Relaxed surfaces of TaHf4N5 (I4/m)

Miller indices refer to the conventional cell with roughly a = 7.1 Å, c = 4.5 Å. A slab's termination, or an adsorbate's site, needn't be the most stable one. Unless it was free, the lattice is the bulk crystal's, which may come from another functional.

A (001) slab (20 Hf, 25 N and 5 Ta atoms), relaxed in r2SCAN:
50
Lattice="7.1193 0 0 0 7.1193 0 0 0 23.9896" pbc="T T F"
N 3.56 3.56 7.344
N 4.983 0.709 7.407
N 0.709 2.136 7.407
N 6.41 4.983 7.407
N 2.136 6.41 7.407
Hf 2.816 1.425 7.604
Hf 5.695 2.816 7.604
Hf 1.425 4.304 7.604
Hf 4.304 5.695 7.604
Ta 0 0 7.754
Hf 4.983 0.751 9.739
Hf 0.751 2.136 9.739
Ta 3.56 3.56 9.687
Hf 6.368 4.983 9.739
Hf 2.136 6.368 9.739
N 2.85 1.396 9.757
N 5.724 2.85 9.757
N 1.396 4.269 9.757
N 4.269 5.724 9.757
N 0 0 9.855
Ta 0 0 11.995
N 4.953 0.711 11.995
Hf 2.809 1.429 11.995
N 0.711 2.167 11.995
Hf 5.69 2.809 11.995
N 3.56 3.56 11.995
Hf 1.429 4.31 11.995
N 6.408 4.953 11.995
Hf 4.31 5.69 11.995
N 2.167 6.408 11.995
N 0 0 14.134
N 2.85 1.396 14.232
N 5.724 2.85 14.232
N 1.396 4.269 14.232
N 4.269 5.724 14.232
Hf 4.983 0.751 14.251
Hf 0.751 2.136 14.251
Ta 3.56 3.56 14.302
Hf 6.368 4.983 14.251
Hf 2.136 6.368 14.251
Ta 0 0 16.236
Hf 2.816 1.425 16.385
Hf 5.695 2.816 16.385
Hf 1.425 4.304 16.385
Hf 4.304 5.695 16.385
N 4.983 0.709 16.582
N 0.709 2.136 16.582
N 3.56 3.56 16.646
N 6.41 4.983 16.582
N 2.136 6.41 16.582

A (310) slab (20 Hf, 25 N and 5 Ta atoms), relaxed in r2SCAN:
50
Lattice="4.4948 0 0 2.2474 11.2565 0 0 0 24.1031" pbc="T T F"
N 4.495 0.03 7.391
N 4.495 4.499 7.429
N 2.247 2.269 7.459
N 2.247 6.764 7.461
N 4.495 9.003 7.468
Hf 2.247 0.031 7.667
Hf 4.495 2.268 7.665
Hf 4.495 6.711 7.656
Hf 2.247 9.049 7.664
Ta 2.247 4.511 7.781
Ta 2.247 11.234 9.75
N 2.247 0.038 9.812
Hf 2.247 2.288 9.769
N 4.495 2.255 9.824
Hf 4.495 4.539 9.802
Hf 2.247 6.694 9.786
N 4.495 6.793 9.806
N 2.247 8.957 9.794
Hf 4.495 9.032 9.795
N 2.247 4.489 9.919
Hf 2.247 0.021 12.039
N 4.495 0.008 12.041
N 4.495 4.489 12.049
Hf 2.247 9.021 11.996
N 2.247 2.243 12.062
Hf 4.495 2.23 12.064
Hf 2.247 4.487 12.107
N 2.247 6.754 12.052
Ta 4.495 6.754 12.052
N 4.495 9.019 12.054
N 2.247 9.019 14.184
N 4.495 2.214 14.292
Hf 4.495 4.475 14.308
N 2.247 4.551 14.309
N 4.495 6.715 14.297
Hf 2.247 6.814 14.317
Hf 4.495 8.969 14.302
Hf 2.247 11.22 14.334
N 4.495 11.253 14.279
Ta 2.247 2.274 14.353
Ta 2.247 8.997 16.322
Hf 4.495 2.22 16.436
Hf 2.247 4.459 16.439
Hf 4.495 6.797 16.447
Hf 4.495 11.24 16.438
N 4.495 4.505 16.635
N 2.247 6.744 16.642
N 2.247 11.238 16.644
N 2.247 2.221 16.712
N 4.495 9.009 16.674

A (100) slab (12 Hf, 15 N and 3 Ta atoms), relaxed in r2SCAN:
30
Lattice="4.4948 0 0 0 7.1193 0 0 0 24.9645" pbc="T T F"
N 2.247 4.172 7.498
Hf 0 4.215 7.615
N 0 2.179 8.11
Hf 2.247 2.158 8.317
N 2.247 0.08 8.908
Ta 0 0.204 9.023
Hf 2.247 5.152 9.478
N 0 5.011 9.579
N 2.247 2.927 10.307
Hf 0 2.829 10.37
N 0 0.703 11.146
Hf 2.247 0.794 11.097
Hf 0 5.671 11.689
N 2.247 5.73 11.687
N 0 3.56 12.482
Ta 2.247 3.56 12.482
Hf 0 1.448 13.276
N 2.247 1.389 13.277
N 0 6.416 13.818
Hf 2.247 6.326 13.868
Hf 0 4.29 14.594
N 2.247 4.192 14.657
N 0 2.108 15.385
Hf 2.247 1.968 15.487
Ta 0 6.915 15.941
N 2.247 7.039 16.057
Hf 2.247 4.961 16.647
N 0 4.941 16.855
Hf 0 2.904 17.349
N 2.247 2.948 17.467
